Relaxed point defects in Cu2In2SeS3 (C2)

Each is one defect in a periodic cell, named by the atoms that it adds and removes. Nearby atoms may have rearranged, and its site needn't be the most stable one. Unless it was free, the lattice is the bulk crystal's, which may come from another functional.

Cd in place of one In atom (CdCu12In11S18Se6, charge -1), loosely relaxed in r2SCAN:
48
Lattice="-3.8115 8.3863 -5.008 3.8115 8.3863 5.008 4.9406 0 -10.0207" pbc="T T T"
Cu 1.789 8.378 -13.027
S 2.493 6.92 -11.397
S 2.531 12.533 -11.431
Se 4.929 9.917 -10.021
In 3.047 2.656 -9.362
In 2.995 8.306 -9.36
In 3.032 13.852 -9.424
S 1.114 9.681 -8.586
Cu 5.604 5.589 -8.022
Cu -0.687 8.37 -8.003
Cu 5.594 11.168 -8.014
S 3.683 1.134 -7.554
S 3.708 6.767 -7.529
S 3.701 12.367 -7.519
Cu 1.806 5.578 -7.018
Cu 1.815 11.168 -7.007
S 0.003 6.904 -6.387
S 6.287 9.7 -6.397
S 0.013 12.504 -6.383
Cd 4.392 2.677 -5.656
In 4.376 8.26 -5.651
In 4.384 13.877 -5.663
Se 2.448 4.363 -5.008
Se 2.481 9.905 -5
Se 2.47 15.498 -5.008
In 0.605 2.727 -4.385
In 0.569 8.272 -4.377
In 0.567 13.869 -4.37
S 4.925 6.893 -3.637
S -1.346 9.704 -3.631
S 4.939 12.508 -3.649
Cu 3.117 5.574 -3.004
Cu 3.161 11.164 -3.004
S 1.23 1.183 -2.513
S 1.231 6.781 -2.492
S 1.261 12.352 -2.515
Cu -0.661 5.576 -2.009
Cu 5.61 8.356 -2.014
Cu -0.648 11.183 -2.016
S 3.829 9.705 -1.369
In 1.906 2.684 -0.642
In 1.9 8.302 -0.634
In 1.904 13.86 -0.636
Se -0.002 4.314 -0.005
Se 0.007 15.5 -0.007
S 2.462 6.918 1.367
S 2.45 12.494 1.381
Cu 3.15 8.374 2.998

Cd in place of one In atom (CdCu12In11S18Se6, charge +1), loosely relaxed in r2SCAN:
48
Lattice="-3.8115 8.3863 -5.008 3.8115 8.3863 5.008 4.9406 0 -10.0207" pbc="T T T"
Cu 1.838 8.341 -13.113
S 2.525 6.986 -11.401
S 2.493 11.839 -10.749
Se 4.892 15.443 -10.061
Se 4.909 4.293 -10.018
In 2.979 2.642 -9.452
In 3.199 8.389 -9.465
In 3.049 13.815 -9.271
S 1.641 10.357 -9.059
Cu 5.436 5.973 -8.435
Cu 5.634 11.23 -7.964
Cu -1.152 8.121 -7.894
S 3.669 1.023 -7.73
S 3.591 6.816 -7.55
S 3.826 12.445 -7.356
Cu 1.732 5.584 -7.031
Cu 1.939 11.218 -7.039
S -0.035 6.95 -6.399
S 6.28 9.661 -6.448
S 0.045 12.461 -6.385
Cd 3.769 2.711 -5.98
In 4.378 8.26 -5.656
In 4.46 13.985 -5.526
Se 2.464 9.903 -5.049
Se 2.45 15.542 -5.034
Se 2.282 4.475 -4.949
In 0.479 2.741 -4.395
In 0.569 8.278 -4.354
In 0.634 13.79 -4.368
S 4.896 6.848 -3.667
S -1.335 9.709 -3.602
S 4.909 12.475 -3.61
Cu 3.102 11.148 -3.023
Cu 3.144 5.547 -2.945
S 1.155 1.274 -2.485
S 1.25 6.762 -2.494
S 1.196 12.298 -2.466
Cu 5.582 8.335 -2.091
Cu -0.654 5.617 -1.972
Cu -0.627 11.061 -1.852
S 3.865 9.708 -1.408
In 1.92 2.705 -0.593
In 2.055 8.186 -0.645
In 1.892 13.856 -0.638
Se 0.27 9.876 0.066
S 2.533 6.839 1.411
S 2.432 12.573 1.418
Cu 3.16 8.365 3.004

As in place of one Se atom (AsCu12In12S18Se5, charge -1), loosely relaxed in r2SCAN:
48
Lattice="-3.8115 8.3863 -5.008 3.8115 8.3863 5.008 4.9406 0 -10.0207" pbc="T T T"
Cu 1.769 8.406 -13.033
S 2.457 6.927 -11.419
S 2.475 12.499 -11.392
As 4.931 4.473 -10.018
Se 4.932 9.898 -10.02
Se 4.933 15.494 -10.026
In 3.149 2.776 -9.414
In 3.032 8.252 -9.382
In 3.037 13.853 -9.372
S 1.123 9.705 -8.644
Cu 5.597 5.557 -8.028
Cu -0.672 8.367 -8.014
Cu 5.616 11.151 -8.01
S 3.657 1.156 -7.526
S 3.699 6.775 -7.488
S 3.72 12.345 -7.506
Cu 1.806 5.57 -7.018
Cu 1.81 11.168 -7.017
S 0.004 6.902 -6.391
S 6.29 9.699 -6.375
S 0.015 12.488 -6.409
In 4.365 2.662 -5.678
In 4.381 8.298 -5.641
In 4.386 13.855 -5.627
Se 2.463 4.304 -5.01
Se 2.464 9.915 -5.01
Se 2.462 15.486 -5.009
In 0.559 2.664 -4.351
In 0.544 8.296 -4.387
In 0.541 13.852 -4.4
S -1.362 9.702 -3.653
S 4.923 6.899 -3.641
S 4.915 12.489 -3.622
Cu 3.121 5.575 -3.007
Cu 3.123 11.172 -3.007
S 1.256 1.169 -2.496
S 1.22 6.772 -2.536
S 1.208 12.345 -2.518
Cu -0.679 5.556 -1.986
Cu 5.577 8.355 -2.002
Cu -0.685 11.149 -2.013
S 3.794 9.703 -1.378
In 1.892 13.855 -0.654
In 1.777 2.784 -0.611
In 1.888 8.248 -0.641
S 2.466 6.92 1.392
S 2.452 12.501 1.366
Cu 3.158 8.394 3.004

As in place of one Se atom (AsCu12In12S18Se5, charge +1), loosely relaxed in r2SCAN:
48
Lattice="-3.8115 8.3863 -5.008 3.8115 8.3863 5.008 4.9406 0 -10.0207" pbc="T T T"
Cu 1.974 8.507 -13.026
S 2.414 6.966 -11.393
S 2.634 12.586 -11.263
Se 4.925 9.921 -10.011
Se 4.986 15.598 -9.956
In 3.034 8.296 -9.365
As 4.961 3.78 -9.274
In 3.136 13.939 -9.272
S 1.106 9.721 -8.684
S 4.263 1.848 -7.971
Cu -0.655 8.413 -7.986
Cu 5.586 11.177 -8.007
Cu 5.636 5.576 -7.885
S 3.66 6.707 -7.556
S 3.703 12.345 -7.455
Cu 1.773 5.529 -7.071
Cu 1.8 11.13 -7.018
S 6.251 9.53 -6.546
S 0.027 6.899 -6.418
S -0.001 12.432 -6.371
In 4.331 8.189 -5.684
In 4.264 13.967 -5.651
In 4.474 2.806 -5.641
Se 2.445 4.301 -5.056
Se 2.501 9.874 -5.023
Se 2.4 15.607 -5.017
In 6.488 11.295 -4.911
In 0.68 8.157 -4.367
In 0.549 13.854 -4.403
In 0.568 2.675 -4.347
S 4.882 6.826 -3.671
S 4.764 12.526 -3.67
S -1.102 9.67 -3.597
Cu 3.131 5.448 -3.015
Cu 3.024 11.171 -3.027
S 1.233 1.153 -2.506
S 1.218 12.417 -2.492
S 1.258 6.658 -2.43
Cu -0.808 5.842 -2.3
Cu -0.615 11.184 -1.962
Cu 5.048 8.075 -1.878
S 3.716 9.759 -1.379
In 1.916 2.589 -0.581
In 1.852 8.258 -0.598
In 1.895 13.917 -0.633
S 2.435 6.858 1.381
S 2.443 12.5 1.387
Cu 3.2 8.294 2.987

One interstitial H atom (Cu12HIn12S18Se6, charge +1), relaxed in r2SCAN:
49
Lattice="-3.8115 8.3863 -5.008 3.8115 8.3863 5.008 4.9406 0 -10.0207" pbc="T T T"
Cu 1.248 7.976 -12.863
S 2.464 6.864 -11.383
S 2.451 12.525 -11.413
Se 4.911 4.352 -10.013
Se 4.91 9.921 -10.028
In 2.998 2.705 -9.428
In 3 8.295 -9.388
In 3 13.873 -9.389
S 1.09 9.72 -8.644
Cu 5.588 5.607 -8.016
Cu -0.692 8.385 -8.035
Cu 5.58 11.182 -8.031
S 3.632 1.237 -7.508
S 3.682 6.779 -7.536
S 3.69 12.363 -7.536
Cu 1.801 5.581 -7.027
Cu 1.811 11.167 -7.029
S -0.011 6.902 -6.438
S 6.279 9.724 -6.424
S 0.043 12.534 -6.411
In 4.382 8.282 -5.681
In 4.352 2.722 -5.63
In 4.322 13.838 -5.635
Se 2.438 4.341 -5.014
Se 2.483 9.929 -5.031
Se 2.456 15.518 -5.022
In 0.536 2.688 -4.43
In 0.705 8.175 -4.45
In 0.541 13.909 -4.376
S 4.902 6.919 -3.655
S -1.111 9.914 -3.737
S 4.907 12.499 -3.627
H -2.213 9.098 -3.508
Cu 3.117 5.586 -3.011
Cu 3.116 11.172 -3.009
S 1.22 1.182 -2.549
S 1.207 6.751 -2.5
S 1.235 12.391 -2.523
Cu -0.682 5.549 -2.026
Cu 5.59 8.355 -2.022
Cu -0.654 11.265 -1.936
S 3.797 9.692 -1.414
In 1.854 2.818 -0.819
In 1.872 8.294 -0.652
In 1.893 13.87 -0.632
Se -0.034 15.518 -0.052
S 2.428 6.934 1.368
S 2.436 12.492 1.363
Cu 3.119 8.428 2.951

One interstitial H atom (Cu12HIn12S18Se6, charge -1), loosely relaxed in r2SCAN:
49
Lattice="-3.8115 8.3863 -5.008 3.8115 8.3863 5.008 4.9406 0 -10.0207" pbc="T T T"
Cu 1.913 8.322 -12.954
S 2.507 12.53 -11.381
S 2.529 6.883 -11.313
Se 4.945 15.532 -9.983
Se 4.797 4.228 -9.922
In 2.801 2.487 -9.304
In 3.069 8.271 -9.298
In 3.06 13.861 -9.348
S 1.083 4.241 -8.569
S 1.155 9.726 -8.599
Cu -0.655 8.364 -8.082
Cu 5.612 11.216 -8.061
Cu 5.555 5.575 -8.01
S 3.723 12.363 -7.468
S 3.89 1.156 -7.416
S 3.764 6.864 -7.379
Cu 1.857 5.681 -6.974
Cu 1.801 11.198 -6.963
S 6.403 9.715 -6.559
S 0.005 6.958 -6.39
S -0.04 12.471 -6.338
In 4.42 2.711 -5.602
In 4.355 13.92 -5.602
In 4.512 8.454 -5.473
Se 2.421 15.576 -5.104
Se 2.468 4.314 -5.007
Se 2.434 9.962 -4.957
In 0.588 8.282 -4.356
In 0.586 13.9 -4.39
In 0.561 2.696 -4.345
H 5.262 9.599 -3.847
S 4.919 6.802 -3.602
S -1.322 9.704 -3.611
Cu 3.113 5.516 -2.975
Cu 3.109 11.263 -2.97
S 1.289 1.183 -2.504
S 1.23 6.746 -2.482
S 1.206 12.415 -2.484
Cu 5.569 8.592 -2.244
Cu -0.665 11.186 -2.006
Cu -0.625 5.521 -1.92
S 3.766 9.754 -1.35
In 1.815 2.696 -0.577
In 1.889 8.276 -0.618
In 1.912 13.916 -0.629
Se -0.014 9.925 -0.017
S 2.446 6.881 1.371
S 2.474 12.549 1.379
Cu 3.22 8.341 2.951

One interstitial H atom (Cu12HIn12S18Se6, atomic moments summing to 0.8 μB), relaxed in r2SCAN:
49
Lattice="-3.8115 8.3863 -5.008 3.8115 8.3863 5.008 4.9406 0 -10.0207" pbc="T T T"
Cu 1.927 8.328 -12.987
S 2.508 12.537 -11.385
S 2.522 6.895 -11.331
Se 4.857 4.26 -9.955
Se 4.929 9.943 -10.022
Se 4.956 15.529 -9.985
In 3.08 13.861 -9.358
In 2.902 2.582 -9.296
In 3.055 8.292 -9.328
S 1.135 9.716 -8.584
Cu -0.686 8.375 -8.053
Cu 5.591 5.576 -8.022
Cu 5.601 11.187 -8.017
S 3.733 6.797 -7.463
S 3.71 12.367 -7.471
S 3.923 1.199 -7.428
Cu 1.829 5.632 -6.992
Cu 1.804 11.188 -6.966
S 0.007 6.942 -6.395
S 6.319 9.716 -6.44
S -0.019 12.49 -6.354
In 4.428 2.739 -5.562
In 4.422 8.329 -5.582
In 4.356 13.926 -5.626
Se 2.427 15.611 -5.134
Se 2.459 4.318 -5.008
Se 2.477 9.939 -4.967
In 0.59 8.281 -4.368
In 0.571 13.929 -4.4
In 0.557 2.703 -4.325
S 4.9 6.806 -3.634
H 5.323 9.516 -3.598
S -1.306 9.72 -3.61
S 4.892 12.584 -3.597
Cu 3.086 5.536 -2.982
Cu 3.124 11.227 -2.974
S 1.243 1.178 -2.483
S 1.216 6.76 -2.483
S 1.222 12.42 -2.517
Cu 5.622 8.59 -2.297
Cu -0.649 11.204 -2.005
Cu -0.644 5.536 -1.937
S 3.763 9.75 -1.326
In 1.853 2.697 -0.591
In 1.869 8.28 -0.615
In 1.916 13.893 -0.631
S 2.449 6.917 1.39
S 2.455 12.531 1.394
Cu 3.157 8.375 3.007

One interstitial Li atom (Cu32In32LiS48Se16, charge +1), relaxed in r2SCAN:
129
Lattice="4.9406 11.1817 -10.0207 -4.9406 11.1817 10.0207 15.034 0 -5.0151" pbc="T T T"
Cu 16.825 11.188 -12.02
S 15.051 12.517 -11.411
In 13.127 11.081 -10.674
Se 17.489 9.925 -10.027
Se 11.23 12.717 -10.025
Se 17.504 15.495 -10.028
In 15.595 8.274 -9.384
In 9.327 11.078 -9.373
In 15.613 13.853 -9.372
S 13.691 9.724 -8.657
S 7.41 12.51 -8.641
S 13.694 15.261 -8.563
Cu 11.914 8.397 -8.052
Cu 5.642 11.169 -8.019
Cu 11.891 13.946 -7.997
S 10.003 9.548 -7.518
S 3.726 12.333 -7.503
S 9.994 15.139 -7.505
Cu 14.377 5.582 -7.024
Cu 8.085 8.385 -7.011
Cu 14.354 11.178 -7.006
Cu 8.073 13.974 -6.998
Cu 14.362 16.779 -6.969
S 12.623 6.941 -6.427
S 6.306 9.695 -6.385
S 12.569 12.478 -6.376
S 6.296 15.298 -6.389
S 12.574 18.095 -6.385
In 10.737 5.466 -5.811
In 4.35 8.303 -5.673
In 10.643 11.059 -5.639
In 4.384 13.868 -5.643
In 10.654 16.663 -5.64
Se 8.765 7.036 -5.018
Se 15.03 9.909 -5.02
Se 8.747 12.701 -5.01
Se 8.75 18.299 -5.014
In 13.217 2.634 -4.388
In 6.714 5.471 -4.422
In 13.134 8.278 -4.357
In 6.848 11.063 -4.359
In 13.118 13.858 -4.362
In 6.851 16.661 -4.36
In 13.13 19.462 -4.366
S 11.265 4.133 -3.7
S 4.898 6.947 -3.631
S 11.2 9.68 -3.625
S 4.933 12.496 -3.63
S 11.213 15.299 -3.624
S 4.934 18.096 -3.625
S 11.216 20.898 -3.63
Li 9.415 5.51 -3.105
Cu 9.466 2.784 -3.039
Cu 3.148 5.58 -3.013
Cu 9.435 8.343 -2.992
Cu 3.154 11.175 -3.011
Cu 9.437 13.967 -3.013
Cu 3.155 16.77 -3.017
Cu 9.44 19.564 -3.018
S 7.581 4.047 -2.489
S 1.25 6.76 -2.511
S 7.528 9.531 -2.509
S 1.242 12.337 -2.5
S 13.795 12.323 -2.515
S 7.528 15.137 -2.507
S 1.251 17.933 -2.478
S 7.532 20.735 -2.511
Cu 5.647 2.829 -1.993
Cu 11.894 5.583 -1.985
Cu 5.592 8.401 -1.994
Cu 11.874 11.162 -2.001
Cu 5.608 13.972 -2.003
Cu 11.888 16.772 -1.995
Cu 5.61 19.573 -1.998
S 3.848 4.132 -1.378
S 3.817 9.71 -1.376
S 10.108 12.495 -1.385
S 3.819 15.282 -1.404
S 10.111 18.094 -1.389
S 3.833 20.893 -1.375
S 10.084 6.893 -1.295
In 1.933 2.683 -0.651
In 8.191 11.061 -0.651
In 8.191 16.663 -0.651
In 1.898 8.276 -0.642
In 1.898 13.863 -0.639
In 1.917 19.467 -0.614
In 8.101 5.497 -0.447
Se 0.023 4.323 -0.013
Se 6.209 7.153 0.028
Se 6.283 12.69 -0.022
Se -0.005 15.487 0.014
Se 12.56 15.497 -0.006
Se 6.284 18.296 -0.013
Se 0.003 21.093 0
In 10.659 13.858 0.642
In 4.372 16.662 0.597
In 4.331 5.474 0.679
In 10.692 8.33 0.731
In 4.378 11.069 0.65
S 2.438 6.928 1.393
S 8.733 9.714 1.387
S 2.456 12.497 1.376
S 8.748 15.298 1.369
S 2.47 18.081 1.391
Cu 0.675 5.581 2.004
Cu 6.955 8.396 2.023
Cu 0.68 11.169 1.996
Cu 6.98 13.953 1.966
Cu 0.679 16.765 1.993
S 5.049 15.107 2.44
S -1.231 6.756 2.511
S 5.045 9.564 2.52
S -1.226 17.938 2.504
Cu 3.129 8.391 3.025
Cu 9.424 11.184 3.016
Cu 3.132 13.963 3.002
S 1.353 9.714 3.636
S 7.638 12.503 3.616
S 1.334 15.263 3.602
In -0.557 8.272 4.378
In 5.714 11.082 4.379
In -0.6 13.837 4.364
Se -2.454 9.923 5.011
Se 3.808 12.717 5.002
In 1.91 11.075 5.66
S 0.014 12.531 6.402
Cu -1.762 11.191 7.015
S -3.687 12.345 7.516

One interstitial B atom (BCu12In12S18Se6, charge +3), loosely relaxed in r2SCAN:
49
Lattice="-3.8115 8.3863 -5.008 3.8115 8.3863 5.008 4.9406 0 -10.0207" pbc="T T T"
Cu 1.79 8.412 -13.065
S 2.497 6.994 -11.419
S 2.561 12.531 -11.448
Se 4.792 4.42 -9.999
In 3.073 13.941 -9.465
In 3.01 2.641 -9.407
In 3 8.391 -9.411
S 1.096 9.812 -8.654
Cu 5.595 11.244 -8.055
Cu 5.487 5.61 -7.969
Cu -0.699 8.53 -8.008
S 3.57 6.796 -7.558
S 3.716 12.452 -7.564
S 3.688 1.18 -7.532
Cu 1.715 11.483 -7.273
Cu 1.634 5.598 -7.019
S 6.291 9.764 -6.474
S 0.035 7.103 -6.389
In 4.471 8.258 -5.786
In 4.337 14.033 -5.773
In 4.417 2.749 -5.713
Se 2.501 4.399 -5.093
Se 2.494 10.182 -5.023
Se 2.493 15.583 -4.967
In 0.528 14.003 -4.489
In 0.47 8.388 -4.293
In 0.629 2.872 -4.245
S 4.903 6.974 -3.692
S -1.4 9.821 -3.611
S 4.646 12.477 -3.645
B 2.989 11.598 -3.527
Cu 3.114 5.629 -3.066
Cu 3.535 9.664 -3.009
S 1.491 12.349 -2.664
S 1.216 1.264 -2.459
S 1.252 6.84 -2.515
Cu -0.519 11.238 -2.067
Cu -0.656 5.67 -2.027
Cu 5.622 8.347 -2.044
S 3.739 4.189 -1.403
S 3.903 9.472 -0.929
In 1.794 2.797 -0.602
In 2.022 13.977 -0.62
In 1.765 8.211 -0.485
Se 0.052 15.547 -0.067
Se -0.007 10.002 -0.02
S 2.442 12.585 1.377
S 2.415 6.86 1.485
Cu 3.149 8.428 2.978

One interstitial B atom (BCu12In12S18Se6, charge +1), loosely relaxed in r2SCAN:
49
Lattice="-3.8115 8.3863 -5.008 3.8115 8.3863 5.008 4.9406 0 -10.0207" pbc="T T T"
Cu 1.734 8.251 -13.036
S 2.453 6.903 -11.367
S 2.448 12.471 -11.449
Se 4.898 4.304 -10.069
Se 4.906 9.878 -9.984
Se 4.795 15.478 -10.019
In 3.082 2.576 -9.424
In 2.989 8.286 -9.353
In 2.949 13.83 -9.401
S 1.151 9.901 -8.734
Cu 5.707 5.533 -8.112
Cu 5.564 11.249 -8.056
Cu -0.657 8.846 -7.845
S 3.861 6.743 -7.589
S 3.693 1.105 -7.496
S 3.655 12.388 -7.487
B -0.846 6.712 -7.313
Cu 2.02 5.462 -7.145
Cu 1.779 11.206 -6.969
S 0.71 7.357 -6.686
S 6.256 9.736 -6.476
In 4.275 2.774 -5.746
In 4.373 8.281 -5.697
In 4.495 13.747 -5.608
Se 2.391 4.382 -5.011
Se 2.518 9.961 -5.009
In 0.448 2.777 -4.404
In 0.619 8.363 -4.299
In 0.482 13.664 -4.298
Se 2.651 15.207 -4.335
S -1.455 9.585 -3.707
S 4.85 6.901 -3.646
S 4.978 12.364 -3.601
Cu 3.047 5.621 -2.994
Cu 3.104 11.146 -2.939
S 1.101 1.253 -2.517
S 1.147 6.753 -2.5
S 1.055 12.07 -2.516
Cu 5.481 8.598 -2.334
Cu -0.755 5.552 -2.059
Cu -0.857 10.949 -1.986
S 3.78 4.138 -1.419
S 3.782 9.661 -1.33
In 1.708 13.881 -0.888
In 1.873 2.698 -0.638
In 1.85 8.234 -0.614
S 2.344 12.613 1.23
S 2.518 6.883 1.359
Cu 3.072 8.348 3.014

One interstitial B atom (BCu12In12S18Se6, charge +2, atomic moments summing to 0.6 μB), loosely relaxed in r2SCAN:
49
Lattice="-3.8115 8.3863 -5.008 3.8115 8.3863 5.008 4.9406 0 -10.0207" pbc="T T T"
Cu 1.8 8.438 -13.091
S 2.551 12.513 -11.452
S 2.521 7.019 -11.445
Se 4.789 4.402 -9.997
In 3.067 13.917 -9.467
In 2.957 2.673 -9.397
In 2.999 8.387 -9.41
S 1.092 9.809 -8.651
Cu 5.612 11.215 -8.057
Cu 5.469 5.601 -7.955
Cu -0.712 8.514 -8.015
S 3.706 1.202 -7.551
S 3.728 12.437 -7.572
S 3.566 6.81 -7.542
Cu 1.732 11.45 -7.23
Cu 1.636 5.603 -7.045
S 0.032 7.097 -6.38
S 6.26 9.75 -6.443
In 4.384 14.021 -5.781
In 4.404 2.745 -5.705
In 4.387 8.292 -5.716
Se 2.475 4.379 -5.099
Se 2.483 10.219 -5.016
Se 2.524 15.585 -4.996
In 0.528 14.032 -4.47
In 0.61 2.814 -4.277
In 0.536 8.401 -4.3
S 4.928 6.942 -3.69
S 4.651 12.531 -3.692
S -1.37 9.818 -3.63
B 2.989 11.651 -3.516
Cu 3.131 5.62 -3.081
Cu 3.52 9.785 -2.928
S 1.473 12.414 -2.693
S 1.253 6.812 -2.52
S 1.205 1.258 -2.444
Cu 5.659 8.354 -2.081
Cu -0.511 11.252 -2.088
Cu -0.649 5.648 -2.026
S 3.748 4.201 -1.399
S 3.929 9.354 -0.88
In 1.811 2.803 -0.604
In 2.02 13.953 -0.632
In 1.746 8.197 -0.499
Se 0.053 15.532 -0.064
Se -0.015 10.002 -0.037
S 2.45 12.564 1.373
S 2.381 6.87 1.489
Cu 3.124 8.426 2.999

One interstitial Cl atom (ClCu12In12S18Se6, charge -1), loosely relaxed in r2SCAN:
49
Lattice="-3.8115 8.3863 -5.008 3.8115 8.3863 5.008 4.9406 0 -10.0207" pbc="T T T"
Cu 1.755 8.39 -13.15
S 2.564 7.001 -11.58
S 2.478 12.459 -11.354
Se 4.814 15.484 -10.061
In 3.153 8.354 -9.476
In 3.099 2.773 -9.312
In 2.963 13.843 -9.327
S 1.159 9.722 -8.678
Cl 1.997 6.387 -8.416
Cu 5.889 5.491 -8.026
Cu -0.632 8.338 -8.042
Cu 5.632 11.156 -7.997
S 4.754 7.413 -7.782
S 3.714 1.181 -7.512
S 3.764 12.378 -7.482
Cu 1.873 11.182 -7.085
Cu 1.059 4.941 -6.901
S 0.061 12.5 -6.467
S -0.268 6.797 -6.325
S 6.464 9.836 -6.326
In 4.345 2.681 -5.642
In 4.487 8.407 -5.638
In 4.591 13.87 -5.56
Se 2.447 4.356 -5.055
Se 2.329 9.75 -5.122
Se 2.618 15.505 -5.084
In 0.78 13.844 -4.494
In 0.553 2.687 -4.417
In 0.447 8.146 -4.374
S 4.651 12.009 -3.772
S -1.393 9.719 -3.711
S 4.896 6.945 -3.641
Cu 3.126 5.607 -3.015
Cu 2.855 10.811 -2.989
S 1.317 1.205 -2.552
S 1.2 12.308 -2.58
S 1.258 6.77 -2.467
Cu -0.717 11.169 -2.106
Cu -0.648 5.594 -2.024
Cu 5.638 8.363 -2.011
S 3.808 9.604 -1.34
In 1.919 2.748 -0.691
In 1.676 13.745 -0.6
In 1.878 8.227 -0.515
Se 0.091 10.057 -0.112
Se 0.051 4.407 0.034
S 2.752 6.852 1.355
S 2.475 12.493 1.399
Cu 3.228 8.441 2.961

One interstitial Cl atom (ClCu12In12S18Se6, charge +1), loosely relaxed in r2SCAN:
49
Lattice="-3.8115 8.3863 -5.008 3.8115 8.3863 5.008 4.9406 0 -10.0207" pbc="T T T"
Cl 1.198 9.668 -12.813
S 2.448 12.52 -11.374
S 2.559 6.737 -11.309
Se 4.956 4.251 -9.974
Se 4.868 9.928 -9.987
In 2.827 2.861 -9.488
In 2.995 8.264 -9.383
In 3.091 13.863 -9.375
S 1.069 9.686 -8.65
Cu 5.598 5.568 -8.012
Cu -0.704 8.362 -8.022
Cu 5.581 11.144 -7.985
S 3.696 6.746 -7.532
S 3.681 12.329 -7.516
S 2.837 1.591 -7.256
Cu 1.784 5.606 -7.053
Cu 1.79 11.133 -7.034
S -0.005 6.904 -6.421
S 6.318 9.691 -6.382
S 0.01 12.454 -6.358
In 4.417 8.239 -5.681
In 4.246 13.944 -5.719
In 4.297 2.878 -5.457
Se 2.541 9.895 -5.056
Se 2.337 4.45 -4.955
Se 2.364 15.56 -5.029
In 0.772 8.142 -4.42
In 0.513 13.868 -4.367
In 0.536 2.686 -4.34
S 4.916 6.842 -3.669
S -1.051 9.67 -3.653
S 4.76 12.638 -3.676
Cu -2.421 7.895 -3.2
Cu 3.055 11.206 -3.069
Cu 3.159 5.54 -2.94
S 1.23 1.157 -2.507
S 1.177 12.351 -2.518
S 1.261 6.715 -2.45
Cu -0.579 5.452 -1.985
Cu 5.232 8.301 -1.972
Cu -0.686 11.194 -1.954
S 3.627 9.779 -1.37
In 1.944 13.802 -0.663
In 1.92 2.614 -0.615
In 1.789 8.263 -0.584
Se 0.062 15.455 -0.037
S 2.429 6.917 1.409
S 2.424 12.474 1.391
Cu 3.159 8.374 3.007

One interstitial Cl atom (ClCu12In12S18Se6, atomic moments summing to 0.9 μB), relaxed in r2SCAN:
49
Lattice="-3.8115 8.3863 -5.008 3.8115 8.3863 5.008 4.9406 0 -10.0207" pbc="T T T"
Cu 1.796 8.397 -13.037
S 2.519 6.923 -11.458
S 2.523 12.518 -11.329
Se 4.748 15.537 -9.966
In 3.177 2.528 -9.498
In 3.001 8.276 -9.386
In 2.925 13.885 -9.285
S 1.106 9.885 -8.719
Cl 1.083 6.809 -8.273
Cu -0.704 8.412 -8.165
Cu 5.836 5.463 -8.07
Cu 5.581 11.163 -8.028
S 4.073 6.766 -7.579
S 3.702 1.163 -7.5
S 3.724 12.371 -7.482
Cu 2.394 5.21 -7.359
Cu 1.81 11.235 -7.047
S 6.298 9.647 -6.486
S -0.019 12.483 -6.426
S -0.641 7.377 -6.022
In 4.342 2.781 -5.725
In 4.366 8.279 -5.647
In 4.442 13.881 -5.597
Se 2.377 15.496 -5.181
Se 2.418 4.43 -5.095
Se 2.411 9.887 -5.067
In 0.508 2.768 -4.466
In 0.609 13.815 -4.42
In 0.5 8.377 -4.163
S 5.016 12.188 -3.766
S 4.827 6.941 -3.608
S -1.416 9.844 -3.505
Cu 3.093 11.11 -3.072
Cu 3.085 5.574 -3.014
S 1.198 1.228 -2.628
S 1.293 12.394 -2.492
S 1.232 6.761 -2.448
Cu 5.564 8.44 -2.069
Cu -0.665 5.57 -1.998
Cu -0.598 11.254 -1.938
S 3.774 9.718 -1.406
In 1.942 2.595 -0.666
In 1.914 8.268 -0.584
In 1.716 13.901 -0.535
Se 0.059 4.271 -0.042
Se 0.002 9.909 0
S 2.568 6.879 1.361
S 2.422 12.515 1.397
Cu 3.193 8.368 2.973

One interstitial Mg atom (Cu12In12MgS18Se6, charge +2), relaxed in r2SCAN:
49
Lattice="-3.8115 8.3863 -5.008 3.8115 8.3863 5.008 4.9406 0 -10.0207" pbc="T T T"
Cu 1.816 8.4 -13.05
S 2.473 6.952 -11.418
S 2.542 12.512 -11.431
Se 4.934 15.526 -10.012
In 3.154 2.69 -9.707
In 3.052 13.876 -9.397
In 3.052 8.223 -9.347
S 1.139 9.649 -8.589
Cu 5.566 11.154 -8.084
Cu 5.636 5.573 -8.031
Cu -0.643 8.342 -7.992
S 3.645 1.268 -7.576
S 3.711 6.69 -7.509
S 3.688 12.336 -7.547
Cu 1.785 5.522 -7.039
Cu 1.808 11.153 -7.011
Mg 1.784 2.7 -6.937
S 6.262 9.628 -6.531
S 0.029 6.862 -6.398
S 0.039 12.494 -6.43
In 4.324 13.955 -5.796
In 4.342 8.244 -5.67
In 4.593 2.646 -5.574
Se 2.457 4.182 -4.992
Se 2.465 9.893 -5.029
Se 2.463 15.531 -4.997
In 0.551 8.276 -4.402
In 0.58 13.845 -4.406
In 0.41 2.638 -4.139
S 4.96 12.475 -3.782
S 4.924 6.898 -3.656
S -1.349 9.712 -3.629
Cu 3.098 11.158 -3.061
Cu 3.167 5.624 -2.966
S 1.223 6.723 -2.575
S 1.238 12.363 -2.521
S 1.262 1.107 -2.439
Cu -0.708 5.617 -2.022
Cu 5.543 8.315 -1.982
Cu -0.639 11.157 -2.017
S 3.731 9.709 -1.308
In 1.882 13.883 -0.661
In 1.963 2.687 -0.637
In 1.772 8.144 -0.636
Se 0.072 4.369 -0.06
Se -0.023 9.875 -0.032
S 2.479 6.876 1.366
S 2.375 12.539 1.401
Cu 3.143 8.329 2.993
